Relaxed structures from a DFT study of these cases:
- isopropoxodimethylaluminium adsorbed on a full inhibitor layer of (dimethylamino)trimethylsilane (bound by SiMe3(NMe2) + H* → SiC3H9* + C2H7N; 2.8 per nm²) on amorphous SiO2 with 4.1 OH per nm²
- the reaction O-H* + AlMe2(OiPr) → O-AlMe2* + iPrOH (AlMe2(OiPr) = isopropoxodimethylaluminium) at a full inhibitor layer of (dimethylamino)trimethylsilane (bound by SiMe3(NMe2) + H* → SiC3H9* + C2H7N; 2.8 per nm²) on amorphous SiO2 with 4.1 OH per nm²
- the reaction O-H* + AlMe2(OiPr) → O-AlMe(OiPr)* + CH4 (AlMe2(OiPr) = isopropoxodimethylaluminium) at a full inhibitor layer of (dimethylamino)trimethylsilane (bound by SiMe3(NMe2) + H* → SiC3H9* + C2H7N; 2.8 per nm²) on amorphous SiO2 with 4.1 OH per nm²
- the reaction O-[C3H9Si]* + AlMe2(OiPr) → O-AlMe(OiPr)* + [C3H9Si]Me (AlMe2(OiPr) = isopropoxodimethylaluminium) at a full inhibitor layer of (dimethylamino)trimethylsilane (bound by SiMe3(NMe2) + H* → SiC3H9* + C2H7N; 2.8 per nm²) on amorphous SiO2 with 4.1 OH per nm²
- isopropoxodimethylaluminium adsorbed on a full inhibitor layer of (dimethylamino)trimethylsilane (bound by SiMe3(NMe2) + H* → SiC3H9* + C2H7N; 2.8 per nm²), less one molecule per cell, on amorphous SiO2 with 4.1 OH per nm²
- the reaction O-H* + AlMe2(OiPr) → O-AlMe2* + iPrOH (AlMe2(OiPr) = isopropoxodimethylaluminium) at a full inhibitor layer of (dimethylamino)trimethylsilane (bound by SiMe3(NMe2) + H* → SiC3H9* + C2H7N; 2.8 per nm²), less one molecule per cell, on amorphous SiO2 with 4.1 OH per nm²
- the reaction O-H* + AlMe2(OiPr) → O-AlMe(OiPr)* + CH4 (AlMe2(OiPr) = isopropoxodimethylaluminium) at a full inhibitor layer of (dimethylamino)trimethylsilane (bound by SiMe3(NMe2) + H* → SiC3H9* + C2H7N; 2.8 per nm²), less one molecule per cell, on amorphous SiO2 with 4.1 OH per nm²
- the reaction O-[C3H9Si]* + AlMe2(OiPr) → O-AlMe(OiPr)* + [C3H9Si]Me (AlMe2(OiPr) = isopropoxodimethylaluminium) at a full inhibitor layer of (dimethylamino)trimethylsilane (bound by SiMe3(NMe2) + H* → SiC3H9* + C2H7N; 2.8 per nm²), less one molecule per cell, on amorphous SiO2 with 4.1 OH per nm²

They can include metastable forms and reference structures, such as a clean host or a free molecule. Learned potentials proposed many of the starting structures, and made any amorphous part.

A slab (C12H44O60Si33), relaxed in r2SCAN+rVV10 with the first 34 atoms held:
149
Lattice="12.0481 0 0 -0.1842 12.0409 0 0 0 27.5" pbc="T T F"
H 6.495 8.504 6
H 1.397 2.37 6.221
H 5.891 4.253 6.189
H 11.44 11.547 6.235
O 0.269 11.591 6.618
O 0.771 2.226 6.933
O 8.161 3.645 7.092
H 10.633 4.226 7.212
Si 6.606 3.958 7.436
Si 6.571 8.685 7.449
Si 0.771 0.764 7.654
O 7.192 10.182 7.743
H 2.94 4.14 7.884
Si 9.444 3.98 8.027
O 5.941 2.668 8.148
O 7.549 7.546 8.092
O 5.076 8.57 8.086
O 2.237 0.405 8.21
O 6.488 5.182 8.481
O 9.145 0.083 8.704
O 11.695 0.874 8.784
O 9.067 5.368 8.81
O 3.884 10.753 8.875
O 9.703 2.679 8.951
Si 7.654 6.183 8.968
Si 7.948 10.878 9
Si 3.326 0.06 9.347
Si 10.2 1.178 9.301
Si 4.285 9.267 9.312
O 8.806 9.659 9.647
O 2.968 8.441 9.835
O 6.863 11.426 10.101
O 5.329 9.28 10.562
O 2.308 11.819 10.685
Si 3.009 4.31 9.331
O 3.005 5.902 9.487
O 4.468 1.166 9.662
Si 5.356 2.518 9.657
O 4.373 3.746 9.988
O 1.79 3.62 10.152
O 7.348 6.456 10.53
Si 2.843 7.033 10.6
O 6.549 2.635 10.756
O 10.352 1.093 10.906
Si 9.206 9.498 11.212
O 1.404 6.789 11.327
O 10.682 10.081 11.434
O 11.76 3.271 11.6
O 4.127 7.049 11.605
O 9.061 3.186 11.738
Si 1.333 3.339 11.682
O 9.049 7.986 11.736
Si 7.112 11.497 11.711
Si 10.464 2.359 11.911
Si 5 8.399 11.928
Si 7.61 2.469 11.965
Si 7.723 7.076 11.974
Si 2.01 0.328 12.121
O 7.933 0.889 12.067
O 8.177 10.368 12.09
O 2.03 1.961 12.21
O 0.296 11.944 12.34
O 6.435 7.932 12.517
O 1.756 4.59 12.659
Si 11.389 10.713 12.741
O 5.87 11.297 12.727
Si 1.204 6.124 12.807
O 4.029 9.271 12.888
O 8.108 5.945 13.045
O 0.287 9.493 13.239
O 2.745 11.646 13.24
O 10.668 1.893 13.442
O 7.073 2.898 13.428
O 11.789 6.02 13.522
O 1.921 7.264 13.738
O 10.276 11.326 13.765
Si 3.383 10.322 13.937
H 10.046 3.819 14.125
Si 1.127 8.596 14.288
Si 5.928 11.388 14.373
Si 10.175 0.737 14.482
H 4.212 3.033 14.491
Si 8.662 5.613 14.534
O 9.333 4.14 14.682
H 4.854 4.67 14.697
O 6.109 0.899 14.787
Si 7.273 2.023 14.802
O 8.658 1.175 14.868
O 2.279 9.566 14.859
O 4.531 10.805 14.944
Si 11.368 6.575 15.026
O 9.769 6.734 14.96
O 7.147 10.559 14.985
H 1.555 1.931 15.111
C 4.354 3.844 15.21
O 0.008 8.035 15.307
H 3.361 4.183 15.512
O 7.457 5.639 15.601
O 11.012 0.721 15.828
H 9.573 8.985 15.771
H 0.675 3.273 15.859
H 7.321 4.754 15.976
C 1.216 2.346 16.066
O 6.921 2.947 16.088
O 11.915 5.639 16.222
H 6.534 7.739 16.156
H 2.876 6.225 16.387
Si 7.466 10.012 16.532
H 1.449 11.203 16.453
H 2.111 2.593 16.636
C 9.269 9.608 16.61
H 9.882 10.512 16.602
Si 5.365 3.295 16.673
H 2.341 7.842 16.843
H 5.318 8.847 16.814
H 4.413 0.994 16.888
Si 0.139 1.093 16.917
C 6.369 8.551 16.866
C 2.378 6.801 17.169
C 0.918 11.597 17.322
H 7.766 0.262 17.506
H 5.802 5.624 17.479
H 9.487 9.06 17.529
C 4.646 1.824 17.556
Si 0.691 6.131 17.604
H 0.261 10.808 17.698
C 7.066 11.369 17.745
H 5.993 11.566 17.771
C 5.569 4.657 17.926
H 6.556 8.15 17.867
H 11.635 8.331 17.892
H 3.727 2.125 18.066
H 3.02 6.767 18.054
H 1.665 11.803 18.094
H 10.666 2.551 18.216
H 5.336 1.471 18.324
H 1.44 3.85 18.297
C 11.276 1.671 18.432
H 4.635 4.763 18.485
C 11.736 7.425 18.49
H 6.354 4.412 18.646
C 0.884 4.675 18.741
H 10.734 7.058 18.727
H 10.602 0.87 18.751
H 7.369 11.07 18.753
H 11.966 4.294 19.071
H 11.937 1.904 19.268
H 0.174 7.694 19.432
H 1.429 5.006 19.63

A slab (AlC17H57O61Si33), relaxed in r2SCAN+rVV10 with the first 34 atoms held:
169
Lattice="12.0481 0 0 -0.1842 12.0409 0 0 0 30" pbc="T T F"
H 6.495 8.504 6
H 1.397 2.37 6.221
H 5.891 4.253 6.189
H 11.44 11.547 6.236
O 0.269 11.591 6.618
O 0.771 2.226 6.933
O 8.161 3.645 7.092
H 10.633 4.226 7.212
Si 6.606 3.958 7.436
Si 6.571 8.685 7.449
Si 0.771 0.764 7.654
O 7.192 10.182 7.744
H 2.94 4.14 7.884
Si 9.444 3.98 8.027
O 5.941 2.668 8.148
O 7.549 7.546 8.092
O 5.076 8.57 8.086
O 2.237 0.405 8.21
O 6.488 5.182 8.481
O 9.145 0.083 8.704
O 11.695 0.874 8.784
O 9.067 5.368 8.81
O 3.884 10.753 8.875
O 9.703 2.679 8.951
Si 7.654 6.183 8.968
Si 7.948 10.878 9.001
Si 3.326 0.06 9.346
Si 10.2 1.178 9.301
Si 4.285 9.267 9.312
O 8.806 9.659 9.647
O 2.968 8.441 9.835
O 6.863 11.426 10.101
O 5.329 9.28 10.562
O 2.308 11.819 10.685
Si 3.019 4.312 9.331
O 3.018 5.904 9.486
O 4.47 1.163 9.663
Si 5.358 2.514 9.652
O 4.382 3.744 9.994
O 1.798 3.623 10.147
O 7.345 6.445 10.539
Si 2.841 7.033 10.6
O 6.577 2.625 10.725
O 10.345 1.08 10.903
Si 9.205 9.481 11.218
O 1.4 6.789 11.318
O 10.672 10.068 11.478
O 11.765 3.254 11.577
O 4.123 7.05 11.607
Si 1.335 3.339 11.673
O 9.032 7.967 11.736
Si 7.116 11.479 11.71
O 9.09 3.173 11.77
Si 10.498 2.326 11.924
Si 7.631 2.444 11.93
Si 4.981 8.411 11.924
Si 7.684 7.089 11.989
Si 2 0.322 12.12
O 7.947 0.871 12.06
O 8.176 10.353 12.094
O 2.022 1.955 12.194
O 0.28 11.951 12.332
O 6.418 7.982 12.51
O 1.738 4.594 12.651
O 5.886 11.286 12.74
Si 1.189 6.132 12.802
Si 11.388 10.718 12.774
O 4.01 9.29 12.865
O 7.952 6.004 13.137
O 0.337 9.527 13.24
O 2.731 11.638 13.244
O 10.702 1.851 13.439
O 7.07 2.886 13.378
H 4.651 3.178 13.522
H 9.472 3.99 13.539
O 11.771 6.058 13.497
O 1.925 7.254 13.736
O 10.296 11.334 13.828
Si 3.382 10.317 13.943
H 3.924 1.767 14.313
Si 1.144 8.594 14.289
C 4.102 2.835 14.401
H 3.139 3.347 14.38
Si 5.958 11.343 14.386
Si 10.183 0.764 14.525
O 9.4 4.271 14.458
Si 8.62 5.705 14.597
O 6.16 0.852 14.813
Si 7.246 2.031 14.756
O 8.665 1.269 14.891
H 1.122 2.44 14.899
O 9.74 6.856 14.908
O 2.319 9.524 14.871
O 4.544 10.795 14.94
Si 11.327 6.622 14.989
O 7.172 10.518 15.011
H 4.856 5.674 15.195
O -0.007 8.068 15.28
H 1.691 11.868 15.505
O 7.632 5.614 15.831
O 10.956 0.772 15.912
C 0.877 2.716 15.929
O 6.671 3.065 15.928
H 0.114 3.493 15.89
Si 4.906 3.351 15.993
H 3.433 5.226 16.132
C 4.528 5.164 16.106
O 11.826 5.701 16.213
H 9.617 8.982 16.161
H 1.772 3.144 16.376
H 6.736 7.723 16.361
C 1.335 11.871 16.535
Si 7.451 10.082 16.611
H 9.851 10.683 16.59
Si 0.272 1.174 16.762
H 5.374 8.768 16.797
C 9.268 9.787 16.809
H 0.924 10.883 16.756
Al 7.635 4.337 17.029
H 4.935 5.68 16.97
H 2.329 7.246 17.047
C 6.435 8.574 16.975
H 4.35 1.239 17.082
H 10.177 3.887 17.089
H 2.202 12.017 17.18
H 9.289 2.394 17.284
C 4.386 2.278 17.417
H 7.725 0.359 17.51
C 9.289 3.453 17.555
H 1.153 8.448 17.586
H 5.884 11.774 17.558
C 6.934 11.51 17.698
H 3.396 2.543 17.794
Si 0.221 6.134 17.775
C 1.544 7.45 17.781
H 9.474 9.51 17.846
H 3.624 10.169 17.894
H 10.234 7.503 18.045
H 6.547 8.267 18.019
H 5.092 2.353 18.244
H 1.908 4.388 18.269
O 6.522 4.696 18.277
C 11.866 1.22 18.564
H 9.423 3.5 18.64
H 0.272 3.775 18.566
C 0.917 4.649 18.645
C 10.725 6.721 18.627
H 10.013 5.902 18.745
H 11.498 0.227 18.839
H 11.091 1.943 18.808
H 2.025 7.462 18.764
H 7.062 11.241 18.751
C 3.63 10.347 18.968
H 0.696 1.425 19.182
H 3.954 11.367 19.169
H 4.315 9.649 19.446
H 2.626 10.201 19.361
H 4.224 4.305 19.49
H 10.942 7.126 19.618
C 6.374 4.479 19.656
H 1.027 4.893 19.705
H 4.805 5.937 19.847
H 6.517 3.408 19.884
C 4.96 4.875 20.059
H 8.419 4.961 20.185
H 7.307 6.337 20.21
C 7.407 5.274 20.444
H 4.788 4.701 21.123
H 7.272 5.138 21.519

A slab (AlC16H53O61Si33), relaxed in r2SCAN+rVV10 with the first 34 atoms held:
164
Lattice="12.0481 0 0 -0.1842 12.0409 0 0 0 30" pbc="T T F"
H 6.495 8.504 6
H 1.397 2.37 6.221
H 5.891 4.253 6.189
H 11.44 11.547 6.236
O 0.269 11.591 6.618
O 0.771 2.226 6.933
O 8.161 3.645 7.092
H 10.633 4.226 7.212
Si 6.606 3.958 7.436
Si 6.571 8.685 7.449
Si 0.771 0.764 7.654
O 7.192 10.182 7.744
H 2.94 4.14 7.884
Si 9.444 3.98 8.027
O 5.941 2.668 8.148
O 7.549 7.546 8.092
O 5.076 8.57 8.086
O 2.237 0.405 8.21
O 6.488 5.182 8.481
O 9.145 0.083 8.704
O 11.695 0.874 8.784
O 9.067 5.368 8.81
O 3.884 10.753 8.875
O 9.703 2.679 8.951
Si 7.654 6.183 8.968
Si 7.948 10.878 9.001
Si 3.326 0.06 9.346
Si 10.2 1.178 9.301
Si 4.285 9.267 9.312
O 8.806 9.659 9.647
O 2.968 8.441 9.835
O 6.863 11.426 10.101
O 5.329 9.28 10.562
O 2.308 11.819 10.685
Si 3.019 4.312 9.331
O 3.02 5.904 9.488
O 4.471 1.163 9.663
Si 5.358 2.513 9.652
O 4.382 3.743 9.995
O 1.797 3.625 10.146
O 7.345 6.445 10.539
Si 2.841 7.034 10.6
O 6.578 2.623 10.726
O 10.346 1.079 10.903
Si 9.205 9.479 11.216
O 1.399 6.792 11.317
O 10.672 10.067 11.469
O 11.764 3.256 11.577
O 4.121 7.052 11.611
Si 1.333 3.341 11.672
O 9.033 7.966 11.736
Si 7.117 11.477 11.71
O 9.092 3.172 11.77
Si 10.5 2.325 11.925
Si 7.633 2.441 11.929
Si 4.979 8.413 11.924
Si 7.683 7.089 11.99
Si 1.998 0.325 12.118
O 7.951 0.868 12.059
O 8.177 10.35 12.094
O 2.018 1.957 12.192
O 0.278 11.951 12.328
O 6.417 7.982 12.511
O 1.734 4.596 12.65
O 5.89 11.285 12.743
Si 1.187 6.134 12.8
Si 11.389 10.715 12.765
O 4.008 9.294 12.864
O 7.951 6.006 13.14
O 0.337 9.523 13.228
O 2.728 11.646 13.247
O 10.706 1.848 13.44
O 7.079 2.879 13.38
H 4.66 3.339 13.494
H 9.46 3.988 13.545
O 11.767 6.063 13.493
O 1.923 7.253 13.739
O 10.294 11.327 13.819
Si 3.379 10.322 13.941
H 4.037 1.821 14.17
C 4.14 2.889 14.341
Si 1.141 8.597 14.284
H 3.141 3.329 14.358
Si 5.958 11.34 14.388
Si 10.194 0.755 14.524
O 9.391 4.27 14.464
Si 8.615 5.706 14.602
O 6.174 0.848 14.819
Si 7.259 2.028 14.759
O 8.68 1.266 14.901
H 1.145 2.398 14.9
O 9.74 6.851 14.916
O 2.311 9.532 14.866
O 4.539 10.801 14.937
Si 11.328 6.624 14.987
O 7.163 10.507 15.02
H 4.939 5.714 15.283
O -0.013 8.074 15.275
H 1.876 11.896 15.678
O 7.622 5.622 15.833
O 10.986 0.744 15.902
C 0.892 2.69 15.925
O 6.677 3.068 15.924
H 0.121 3.458 15.868
Si 4.909 3.351 15.965
H 3.43 5.226 16.048
C 4.522 5.159 16.127
O 11.842 5.703 16.206
H 9.581 8.952 16.176
H 1.78 3.134 16.37
H 6.645 7.745 16.37
Si 7.433 10.083 16.625
H 9.84 10.65 16.598
C 1.357 11.847 16.634
H 0.897 10.86 16.721
Si 0.282 1.158 16.777
C 9.245 9.763 16.823
H 5.33 8.823 16.872
H 4.302 1.217 16.99
Al 7.629 4.342 17.026
H 2.348 7.259 17.016
C 6.391 8.596 17.006
H 10.179 3.957 17.123
H 4.848 5.626 17.051
H 9.333 2.43 17.212
C 4.367 2.244 17.354
H 2.112 11.926 17.42
H 7.702 0.376 17.491
C 9.295 3.472 17.543
H 1.172 8.457 17.566
H 5.872 11.769 17.6
H 3.388 2.524 17.748
C 6.93 11.52 17.708
Si 0.253 6.137 17.763
C 1.569 7.46 17.757
H 9.449 9.486 17.861
H 6.535 8.272 18.041
H 10.25 7.481 18.056
H 5.083 2.279 18.177
H 1.96 4.405 18.235
O 6.519 4.681 18.285
H 0.331 3.776 18.541
C 11.832 1.238 18.566
H 9.405 3.461 18.632
C 0.969 4.654 18.62
C 10.765 6.714 18.637
H 2.058 7.473 18.736
H 11.45 0.252 18.849
H 11.057 1.971 18.78
H 10.068 5.887 18.782
H 7.099 11.265 18.758
H 0.649 1.446 19.2
H 4.26 4.159 19.529
H 10.998 7.136 19.618
C 6.406 4.411 19.659
H 1.085 4.891 19.682
H 6.594 3.34 19.849
H 4.787 5.799 19.927
C 4.986 4.738 20.101
H 8.44 4.959 20.168
H 7.274 6.286 20.258
C 7.421 5.221 20.454
H 4.842 4.525 21.162
H 7.312 5.045 21.527

A slab (C12H44O60Si33), relaxed in r2SCAN+rVV10 with the first 34 atoms held:
149
Lattice="12.0481 0 0 -0.1842 12.0409 0 0 0 27.5" pbc="T T F"
H 6.495 8.504 6
H 1.397 2.37 6.221
H 5.891 4.253 6.189
H 11.44 11.547 6.235
O 0.269 11.591 6.618
O 0.771 2.226 6.933
O 8.161 3.645 7.092
H 10.633 4.226 7.212
Si 6.606 3.958 7.436
Si 6.571 8.685 7.449
Si 0.771 0.764 7.654
O 7.192 10.182 7.743
H 2.94 4.14 7.884
Si 9.444 3.98 8.027
O 5.941 2.668 8.148
O 7.549 7.546 8.092
O 5.076 8.57 8.086
O 2.237 0.405 8.21
O 6.488 5.182 8.481
O 9.145 0.083 8.704
O 11.695 0.874 8.784
O 9.067 5.368 8.81
O 3.884 10.753 8.875
O 9.703 2.679 8.951
Si 7.654 6.183 8.968
Si 7.948 10.878 9
Si 3.326 0.06 9.347
Si 10.2 1.178 9.301
Si 4.285 9.267 9.312
O 8.806 9.659 9.647
O 2.968 8.441 9.835
O 6.863 11.426 10.101
O 5.329 9.28 10.562
O 2.308 11.819 10.685
Si 3.006 4.301 9.327
O 3.004 5.896 9.462
O 4.467 1.165 9.662
Si 5.352 2.521 9.654
O 4.373 3.75 9.986
O 1.798 3.588 10.142
O 7.299 6.453 10.516
Si 2.841 7.021 10.579
O 6.543 2.648 10.749
O 10.334 1.102 10.909
Si 9.212 9.497 11.218
O 1.397 6.768 11.285
O 10.682 10.043 11.542
O 11.748 3.261 11.559
O 4.134 7.031 11.578
O 9.043 3.196 11.738
Si 1.316 3.308 11.666
O 9.02 7.976 11.697
Si 7.11 11.491 11.718
Si 10.448 2.377 11.919
Si 7.689 7.084 11.937
Si 4.981 8.392 11.909
Si 7.599 2.479 11.958
Si 2 0.285 12.134
O 7.896 0.895 12.068
O 8.195 10.38 12.096
O 1.993 1.921 12.211
O 0.304 11.86 12.383
O 6.422 7.962 12.517
O 1.735 4.563 12.634
Si 1.178 6.097 12.76
O 5.905 11.241 12.774
O 4.02 9.251 12.869
Si 11.38 10.67 12.862
O 8.018 5.974 13.046
O 2.733 11.587 13.253
O 10.672 1.895 13.433
O 7.05 2.907 13.422
O 11.744 6.044 13.423
O 0.217 9.434 13.43
O 1.934 7.199 13.694
O 10.326 11.36 13.91
Si 3.374 10.263 13.951
Si 1.147 8.479 14.361
Si 5.916 11.363 14.417
Si 10.173 0.814 14.525
H 4.212 3.509 14.595
Si 8.348 6.212 14.627
H 5.11 5.027 14.726
H 6.699 7.704 14.74
O 6.04 0.891 14.783
O 8.617 1.185 14.821
Si 7.215 1.993 14.768
H 1.529 2.135 14.757
O 9.737 7.048 14.751
Si 11.255 6.533 14.92
O 2.341 9.425 14.873
O 4.525 10.747 14.955
O 7.124 10.597 15.139
C 4.531 4.29 15.29
O 7.127 7.047 15.3
H 1.026 11.336 15.303
O 8.634 4.855 15.415
O 0.128 7.802 15.419
H 0.703 3.38 15.691
H 7.946 4.227 15.701
H 3.63 4.79 15.657
C 1.288 2.461 15.773
O 10.916 0.998 15.931
O 6.95 2.953 16.046
O 11.42 5.365 16.003
H 9.427 8.882 16.2
H 2.233 2.697 16.264
H 9.977 10.545 16.402
C 1.007 11.528 16.374
Si 0.361 1.11 16.65
Si 5.53 3.604 16.7
H 2.043 11.51 16.72
C 9.293 9.788 16.789
Si 7.55 10.406 16.754
H 0.477 10.698 16.849
H 4.347 1.433 16.979
H 6.293 8.278 17.09
H 10.107 2.977 17.323
H 8.429 0.692 17.37
H 6.635 5.72 17.376
H 6.682 0.477 17.549
H 5.325 9.691 17.538
C 4.617 2.272 17.625
Si 11.146 5.229 17.642
C 6.329 9.258 17.564
C 7.466 12.03 17.669
H 8.945 4.19 17.836
H 9.415 6.993 17.837
H 9.585 9.574 17.82
C 6.071 4.932 17.878
H 3.697 2.685 18.049
C 9.963 3.833 17.983
H 1.307 4.133 18.016
H 11.027 7.67 18.094
H 1.389 5.881 18.249
H 5.192 5.398 18.332
C 10.392 6.803 18.287
C 0.775 4.994 18.425
C 0.163 1.35 18.485
H 5.214 1.891 18.456
H 6.601 9.114 18.613
H 6.682 4.522 18.685
H 7.593 11.825 18.736
H 11.954 2.359 18.793
H 11.444 0.671 18.866
H 1.107 1.081 18.968
H 10.05 3.488 19.016
H 10.245 6.726 19.369
H 0.692 4.856 19.506

A slab (AlC17H57O61Si33), relaxed in r2SCAN+rVV10 with the first 34 atoms held:
169
Lattice="12.0481 0 0 -0.1842 12.0409 0 0 0 30" pbc="T T F"
H 6.495 8.504 6
H 1.397 2.37 6.221
H 5.891 4.253 6.189
H 11.44 11.547 6.236
O 0.269 11.591 6.618
O 0.771 2.226 6.933
O 8.161 3.645 7.092
H 10.633 4.226 7.212
Si 6.606 3.958 7.436
Si 6.571 8.685 7.449
Si 0.771 0.764 7.654
O 7.192 10.182 7.744
H 2.94 4.14 7.884
Si 9.444 3.98 8.027
O 5.941 2.668 8.148
O 7.549 7.546 8.092
O 5.076 8.57 8.086
O 2.237 0.405 8.21
O 6.488 5.182 8.481
O 9.145 0.083 8.704
O 11.695 0.874 8.784
O 9.067 5.368 8.81
O 3.884 10.753 8.875
O 9.703 2.679 8.951
Si 7.654 6.183 8.968
Si 7.948 10.878 9.001
Si 3.326 0.06 9.346
Si 10.2 1.178 9.301
Si 4.285 9.267 9.312
O 8.806 9.659 9.647
O 2.968 8.441 9.835
O 6.863 11.426 10.101
O 5.329 9.28 10.562
O 2.308 11.819 10.685
Si 3.01 4.304 9.332
O 2.999 5.898 9.48
O 4.467 1.167 9.663
Si 5.358 2.519 9.658
O 4.378 3.751 9.987
O 1.803 3.604 10.159
O 7.294 6.459 10.515
Si 2.842 7.028 10.593
O 6.546 2.641 10.76
O 10.348 1.099 10.907
Si 9.224 9.48 11.205
O 1.406 6.787 11.323
O 10.707 10.022 11.474
O 11.745 3.28 11.563
O 4.133 7.042 11.593
O 9.053 3.181 11.748
Si 1.311 3.324 11.679
O 9.023 7.964 11.699
Si 7.127 11.474 11.718
Si 10.462 2.369 11.923
Si 7.681 7.084 11.942
Si 4.98 8.406 11.917
Si 7.608 2.464 11.966
Si 2.017 0.302 12.135
O 7.906 0.88 12.066
O 8.224 10.374 12.088
O 1.98 1.934 12.22
O 0.339 11.828 12.387
O 6.421 7.974 12.523
O 1.724 4.575 12.662
Si 1.191 6.113 12.796
Si 11.388 10.643 12.803
O 5.94 11.194 12.785
O 3.998 9.263 12.868
O 7.989 5.963 13.046
O 2.792 11.651 13.248
O 10.722 1.859 13.421
O 7.084 2.876 13.44
O 0.196 9.377 13.362
O 11.76 6.074 13.477
O 1.947 7.223 13.734
O 10.309 11.302 13.83
Si 3.4 10.314 13.943
Si 1.173 8.536 14.327
Si 5.977 11.312 14.431
Si 10.233 0.748 14.492
H 4.292 2.949 14.49
H 4.886 4.614 14.564
Si 8.335 6.17 14.63
O 9.707 7.054 14.705
O 6.129 0.837 14.792
O 8.696 1.163 14.827
Si 7.286 1.958 14.78
H 6.676 7.64 14.823
Si 11.215 6.573 14.945
O 2.298 9.543 14.857
O 4.563 10.732 14.957
C 4.433 3.809 15.15
O 7.168 10.521 15.154
O 7.111 6.959 15.347
O 8.695 4.804 15.377
O 0.151 7.906 15.446
H 3.444 4.144 15.471
H 1.432 2.746 15.577
H 8.023 4.204 15.751
O 11.052 0.799 15.85
H 1.877 12.008 15.862
O 7 2.902 16.065
H 2.858 6.239 16.157
O 11.534 5.726 16.251
H 9.984 10.08 16.333
H 0.109 3.56 16.414
C 0.887 2.802 16.524
H 9.216 8.494 16.485
Si 5.47 3.383 16.635
Si 7.569 10.322 16.783
H 0.911 10.873 16.815
C 1.326 11.883 16.797
C 9.227 9.508 16.876
Si 0.189 1.139 16.951
H 4.584 1.087 16.999
Al 0.556 6.85 17.133
H 6.101 8.343 17.133
H 6.181 5.689 17.174
C 2.439 6.379 17.157
H 8.712 0.524 17.324
H 1.585 3.155 17.287
H 6.957 0.532 17.527
H 5.261 9.85 17.532
C 4.706 1.988 17.603
C 6.218 9.326 17.589
H 2.052 11.956 17.611
C 7.673 11.971 17.65
C 5.783 4.839 17.73
H 2.566 5.428 17.684
H 3.063 7.113 17.671
H 8.867 5.771 17.79
H 3.714 2.295 17.945
H 9.538 9.452 17.923
H 4.851 5.159 18.202
H 2.117 9.258 18.349
O 11.89 7.762 18.372
H 5.295 1.74 18.489
H 6.493 4.582 18.517
H 11.754 9.79 18.55
C 11.444 1.054 18.629
H 11.475 4.254 18.59
H 6.454 9.175 18.646
H 10.645 1.788 18.739
H 7.791 11.784 18.722
H 11.012 0.062 18.791
C 8.9 6.184 18.802
H 9.579 7.039 18.776
H 8.501 2.949 18.851
H 7.898 6.536 19.057
C 0.109 8.931 19.11
C 1.601 9.156 19.307
H 0.128 1.235 19.42
C 11.349 4.572 19.628
H 11.932 5.486 19.775
H 2.042 8.314 19.848
C 8.558 3.314 19.88
H 1.78 10.068 19.882
Si 9.544 4.911 20.008
H 7.534 3.455 20.238
H 11.766 3.794 20.274
H 10.36 8.696 20.287
C 11.429 8.851 20.442
H 9.007 2.525 20.489
H 11.814 8.011 21.026
H 11.568 9.767 21.02
C 9.399 5.553 21.764
H 9.953 6.486 21.889
H 8.357 5.751 22.027
H 9.792 4.834 22.487
